Relaxed structures from a DFT study of one W atom on free-standing monolayer 1T-PtSe2 with one Pt vacancy

They can include metastable forms and reference structures, such as a clean host or a free molecule. Learned potentials proposed many of the starting structures, and made any amorphous part.

A slab (Pt15Se32W), relaxed in r2SCAN+rVV10:
48
Lattice="14.737 0 0 -7.3685 12.7626 0 0 0 17" pbc="T T F"
Se 12.911 0.481 6.669
Pt 12.46 2.787 6.775
Se 10.774 4.471 6.969
Se 9.266 1.009 7.162
Se 1.937 1.061 7.219
Se 7.327 4.178 7.232
Se 5.514 7.357 7.248
Se 3.698 10.471 7.186
Se 5.52 0.995 7.262
Se 3.661 4.145 7.295
Se -0.024 4.172 7.286
Se 1.768 7.314 7.315
Se -1.832 7.392 7.333
Se 9.2 7.434 7.303
Se -3.714 10.567 7.285
Se 0 10.557 7.258
Se 7.465 12.342 8.181
Pt 3.774 12.663 8.414
Pt 9.242 3.15 8.491
Pt 0.044 12.707 8.543
Pt 5.53 3.111 8.599
Pt 3.664 6.29 8.601
Pt 7.357 6.303 8.577
Pt 11.033 6.366 8.627
Pt 5.494 9.427 8.6
Pt -1.85 9.532 8.619
Pt 1.858 9.485 8.569
Pt -3.678 12.7 8.601
Pt 1.826 3.103 8.669
Pt -0.034 6.303 8.715
Pt 9.21 9.487 8.663
W -1.647 3.541 9.105
Se 11.146 2.07 9.773
Se 5.508 11.543 9.812
Se 1.949 11.672 9.826
Se 7.448 2.062 9.864
Se 5.525 5.248 9.907
Se 9.196 5.234 9.893
Se 3.635 8.41 9.927
Se 7.347 8.439 9.9
Se -1.815 11.67 9.909
Se 3.706 2.045 9.965
Se 1.845 5.236 9.989
Se -3.632 8.483 10.008
Se 0.024 8.509 9.981
Se -5.459 11.57 9.967
Se -0.033 2.228 10.162
Se -1.928 5.579 10.331

A slab (Pt15Se32W), relaxed in r2SCAN+rVV10:
48
Lattice="14.737 0 0 -7.3685 12.7626 0 0 0 17" pbc="T T F"
Se 2.179 1.064 6.779
Se 12.566 1.064 6.779
Se 5.557 1.04 6.933
Se 9.188 1.04 6.933
Se 0.004 4.07 7.016
Se 3.671 4.226 7.05
Se 7.372 4.189 6.957
Se 11.074 4.226 7.05
Se 0.004 10.538 7.033
Se 7.374 11.862 7.028
Se -1.835 7.341 7.079
Se 1.842 7.341 7.079
Se -3.683 10.538 7.12
Se 3.691 10.537 7.121
Se 5.59 7.608 7.313
Se 9.154 7.608 7.312
Pt 1.858 2.992 8.299
Pt 12.886 2.992 8.299
Pt 5.55 3.164 8.309
Pt 9.195 3.164 8.309
Pt -3.574 12.729 8.325
Pt 0.004 12.711 8.294
Pt 3.582 12.728 8.325
Pt 0.003 6.218 8.361
Pt 3.68 6.314 8.432
Pt 11.064 6.314 8.432
Pt 7.372 6.356 8.45
Pt -1.812 9.471 8.399
Pt 1.819 9.47 8.4
Pt -5.437 9.683 8.681
Pt 5.444 9.682 8.683
W 7.372 11.808 9.319
Se 0.004 1.653 9.603
Se 3.744 2.071 9.646
Se 7.372 2.075 9.617
Se 11.001 2.071 9.646
Se -1.809 5.102 9.677
Se 1.816 5.102 9.677
Se 5.547 5.249 9.716
Se 9.197 5.249 9.716
Se 0.003 8.353 9.712
Se -1.775 11.641 9.68
Se 1.782 11.641 9.681
Se -3.57 8.392 9.807
Se 3.576 8.392 9.808
Se -5.042 11.708 10.094
Se 5.049 11.707 10.096
Se 7.373 9.392 10.221

A slab (Pt15Se32W), relaxed in r2SCAN+rVV10:
48
Lattice="14.737 0 0 -7.3685 12.7626 0 0 0 17" pbc="T T F"
Se 1.925 1.094 7.028
Se 12.82 1.094 7.028
Se 3.686 4.179 7.043
Se 11.058 4.178 7.043
Se 0.004 10.613 7.032
Se 5.509 1.025 7.061
Se 9.235 1.025 7.061
Se 0.004 4.222 7.092
Se 7.372 4.213 7.07
Se -1.831 7.401 7.059
Se 1.839 7.401 7.059
Se 5.55 7.424 7.067
Se 9.194 7.424 7.067
Se -3.721 10.599 7.066
Se 3.728 10.599 7.067
W 7.372 10.495 7.185
Se 7.372 12.633 8.326
Pt 5.527 3.145 8.395
Pt 9.217 3.145 8.395
Pt -1.829 3.169 8.436
Pt 1.836 3.169 8.436
Pt 3.675 6.327 8.375
Pt 7.372 6.333 8.403
Pt 11.069 6.327 8.375
Pt 0.004 6.352 8.41
Pt -1.837 9.531 8.372
Pt 1.844 9.532 8.372
Pt -3.68 12.727 8.404
Pt 0.004 12.722 8.382
Pt 3.687 12.727 8.405
Pt -5.487 9.507 8.457
Pt 5.495 9.507 8.458
Se 3.692 2.088 9.738
Se 7.372 2.082 9.72
Se 11.052 2.088 9.739
Se -1.853 5.3 9.723
Se 1.86 5.3 9.723
Se 5.52 5.275 9.712
Se 9.224 5.275 9.712
Se 0.004 8.497 9.699
Se -1.849 11.655 9.702
Se 1.856 11.655 9.703
Se -3.524 8.374 9.812
Se 3.53 8.374 9.813
Se 7.373 8.455 9.756
Se -5.366 11.56 9.851
Se 5.375 11.561 9.852
Se 0.004 2.505 9.972

A slab (Pt15Se32W), relaxed in r2SCAN+rVV10:
48
Lattice="14.737 0 0 -7.3685 12.7626 0 0 0 17" pbc="T T F"
Se 12.864 1.215 6.987
Se 7.303 10.583 7.123
Se 1.78 1.034 7.195
Se 9.298 1.04 7.198
Se 5.538 1.051 7.184
Se 3.67 4.231 7.176
Se 7.365 4.238 7.17
Se 0.002 4.289 7.167
Se 11.034 4.3 7.154
Se 5.513 7.414 7.172
Se -1.852 7.472 7.175
Se 1.839 7.461 7.186
Se 9.192 7.466 7.174
Se 0.012 10.644 7.175
Se 3.718 10.626 7.18
Se -3.705 10.65 7.175
Pt 3.654 0.006 8.5
Pt 7.406 0.006 8.5
Pt 11.18 0.006 8.5
W 14.413 0.006 8.5
Pt 1.811 3.178 8.507
Pt 5.518 3.179 8.504
Pt 9.223 3.189 8.491
Pt -1.859 3.257 8.472
Pt -3.7 6.415 8.499
Pt -0.005 6.405 8.504
Pt 3.669 6.36 8.502
Pt 7.363 6.37 8.497
Pt 5.51 9.518 8.529
Pt -1.85 9.596 8.497
Pt 1.855 9.586 8.509
Pt 9.179 9.597 8.494
Se 3.663 2.125 9.826
Se 7.381 2.13 9.826
Se 11.087 2.149 9.82
Se 1.823 5.309 9.827
Se 5.516 5.303 9.826
Se 9.207 5.314 9.814
Se -1.855 5.361 9.829
Se -3.699 8.544 9.825
Se -0.003 8.537 9.831
Se 3.665 8.475 9.846
Se 7.37 8.486 9.833
Se -5.588 11.741 9.805
Se -1.831 11.724 9.817
Se 1.93 11.735 9.802
Se -0.065 2.191 9.877
Se 5.496 11.561 10.013

A slab (Pt15Se32W, net moment 2 μB), relaxed in r2SCAN+rVV10:
48
Lattice="14.737 0 0 -7.3685 12.7626 0 0 0 17" pbc="T T F"
Se 9.088 1.095 6.535
Se 7.275 4.231 6.63
Se 11.019 4.186 6.588
Se -1.841 7.412 6.57
Se 1.834 7.406 6.586
Se 5.515 7.463 6.628
Se 9.135 7.481 6.625
Se -0.004 10.602 6.603
Se 3.711 10.621 6.576
Se 5.408 1.026 6.703
Se 12.848 1.056 6.658
Se 3.584 4.135 6.727
Se -0.009 4.175 6.682
Se -3.687 10.603 6.737
Se 1.658 0.771 7.109
Pt 9.143 3.18 7.925
Pt -0.004 6.355 7.93
Pt 3.672 6.358 7.928
Pt 11.02 6.353 7.877
Pt 1.87 9.545 7.903
Pt 5.529 9.579 7.943
Pt -0.031 12.731 7.929
Pt 3.581 12.756 7.875
Pt 5.468 3.155 8.02
Pt 12.843 3.194 8.022
Pt 7.321 6.377 7.954
Pt -1.809 9.506 7.962
Pt 1.756 3.123 8.141
Pt -5.435 9.459 8.129
Pt -3.625 12.65 8.204
W -0.283 0.743 8.537
Se 9.183 5.318 9.246
Se 1.813 11.667 9.222
Se 5.388 11.726 9.22
Se 7.342 2.095 9.273
Se 10.943 2.106 9.275
Se 5.495 5.316 9.299
Se -1.899 5.377 9.26
Se 1.837 5.366 9.299
Se -3.522 8.332 9.325
Se 0.043 8.447 9.269
Se 3.613 8.438 9.277
Se 7.332 8.527 9.273
Se -1.674 11.572 9.379
Se 3.668 2.083 9.452
Se -0.182 2.722 9.815
Se -4.807 11.187 9.778
Se -6.775 12.286 10.465

A slab (Pt15Se32W), relaxed in r2SCAN+rVV10:
48
Lattice="14.737 0 0 -7.3685 12.7626 0 0 0 17" pbc="T T F"
Se 3.684 4.181 6.139
Se 7.366 4.178 6.137
Se 11.049 4.181 6.141
Se -1.857 7.427 6.073
Se 1.853 7.427 6.073
Se 5.575 7.44 6.108
Se 9.157 7.439 6.108
Se -0.002 10.614 6.112
Se 5.471 1.018 6.181
Se 9.262 1.018 6.182
Se -0.002 4.205 6.183
Se -3.776 10.625 6.169
Se 3.772 10.625 6.17
Se 1.565 0.865 6.588
Se 13.168 0.865 6.591
Pt -0.002 6.383 7.418
Pt 3.704 6.366 7.403
Pt 11.029 6.365 7.403
Pt -1.871 9.548 7.421
Pt 1.866 9.548 7.421
Pt 5.518 3.143 7.492
Pt 9.215 3.143 7.493
Pt 7.366 6.324 7.45
Pt 5.563 9.501 7.519
Pt 9.17 9.501 7.518
Pt -0.002 12.722 7.467
Pt -1.836 3.197 7.566
Pt 1.832 3.196 7.564
Pt -3.712 12.7 7.58
Pt 3.707 12.7 7.581
W -0.002 0.068 8.626
Se -0.003 8.488 8.743
Se 7.366 2.081 8.813
Se 5.515 5.292 8.774
Se 9.217 5.292 8.774
Se -1.869 5.385 8.761
Se 1.866 5.385 8.761
Se -3.626 8.43 8.774
Se 3.622 8.43 8.774
Se 7.367 8.434 8.797
Se -1.817 11.641 8.791
Se 1.812 11.641 8.792
Se 3.695 2.108 8.879
Se 11.038 2.108 8.88
Se -5.322 11.444 9.023
Se 5.319 11.445 9.024
Se -0.001 2.573 9.102
Se 0 0.24 10.927

A slab (Pt15Se32W), relaxed in r2SCAN+rVV10:
48
Lattice="14.737 0 0 -7.3685 12.7626 0 0 0 17" pbc="T T F"
Se 3.671 4.119 6.628
Se 11.062 4.118 6.628
Se 7.366 4.167 6.643
Se -1.848 7.397 6.569
Se 1.843 7.397 6.569
Se 5.572 7.447 6.607
Se 9.16 7.445 6.606
Se -0.002 10.593 6.598
Se 5.467 0.992 6.686
Se 9.262 0.993 6.684
Se -0.002 4.169 6.674
Se -3.765 10.609 6.667
Se 3.761 10.609 6.666
Se 1.6 0.809 6.996
Se 13.133 0.807 6.994
Pt -0.002 6.349 7.919
Pt 3.698 6.331 7.883
Pt 7.366 6.323 7.948
Pt 11.034 6.33 7.883
Pt -1.867 9.52 7.912
Pt 1.863 9.52 7.912
Pt 5.518 3.118 7.99
Pt 9.214 3.118 7.99
Pt 5.589 9.547 8.011
Pt 9.143 9.546 8.011
Pt -0.003 12.697 7.96
Pt 1.815 3.149 8.073
Pt 12.917 3.146 8.073
Pt -3.696 12.682 8.081
Pt 3.691 12.683 8.079
W 7.373 11.912 8.259
Se -1.886 5.339 9.239
Se 1.882 5.341 9.239
Se -0.002 8.463 9.237
Se 7.366 2.06 9.313
Se 5.513 5.273 9.259
Se 9.219 5.274 9.259
Se -3.603 8.379 9.275
Se 3.6 8.38 9.274
Se 7.366 8.431 9.298
Se -1.812 11.613 9.29
Se 1.808 11.613 9.29
Se 3.678 2.079 9.379
Se 11.053 2.078 9.378
Se -5.317 11.423 9.544
Se 5.32 11.433 9.537
Se -0.003 2.79 9.718
Se 0.018 0.613 10.431

A slab (Pt15Se32W), relaxed in r2SCAN+rVV10:
48
Lattice="14.737 0 0 -7.3685 12.7626 0 0 0 17" pbc="T T F"
Se 7.473 10.553 6.987
Se 12.806 1.053 7.122
Se 1.774 1.044 7.195
Se 5.488 1.082 7.175
Se 9.166 1.087 7.171
Se -0.009 4.248 7.174
Se 11.05 4.247 7.173
Se 3.668 4.289 7.183
Se 7.342 4.278 7.168
Se -1.835 7.442 7.174
Se 9.23 7.425 7.154
Se 1.845 7.47 7.174
Se 5.539 7.552 7.198
Se -3.665 10.639 7.166
Se 0.002 10.644 7.185
Se 3.682 10.689 7.179
Pt 7.331 0.016 8.501
Pt 10.987 0.032 8.528
Pt 1.822 3.181 8.499
Pt 5.501 3.208 8.503
Pt 9.187 3.211 8.496
Pt 12.89 3.17 8.493
Pt -3.674 6.37 8.497
Pt 0.006 6.382 8.496
Pt 3.698 6.43 8.499
Pt 7.363 6.412 8.49
Pt -5.488 9.544 8.471
Pt -1.835 9.575 8.503
Pt 1.85 9.595 8.508
Pt 5.584 9.698 8.5
W 7.2 12.499 8.499
Pt -3.722 12.761 8.506
Se -0.005 2.072 9.804
Se 3.661 2.129 9.825
Se 7.34 2.145 9.824
Se 11.024 2.159 9.832
Se -1.829 5.307 9.824
Se 1.858 5.334 9.816
Se 5.524 5.346 9.825
Se 9.195 5.336 9.813
Se -3.664 8.495 9.828
Se 0.012 8.511 9.83
Se 7.393 8.546 9.819
Se 3.749 8.585 9.801
Se -1.87 11.706 9.826
Se 1.793 11.718 9.845
Se -5.515 11.63 9.876
Se 5.38 11.76 10.013
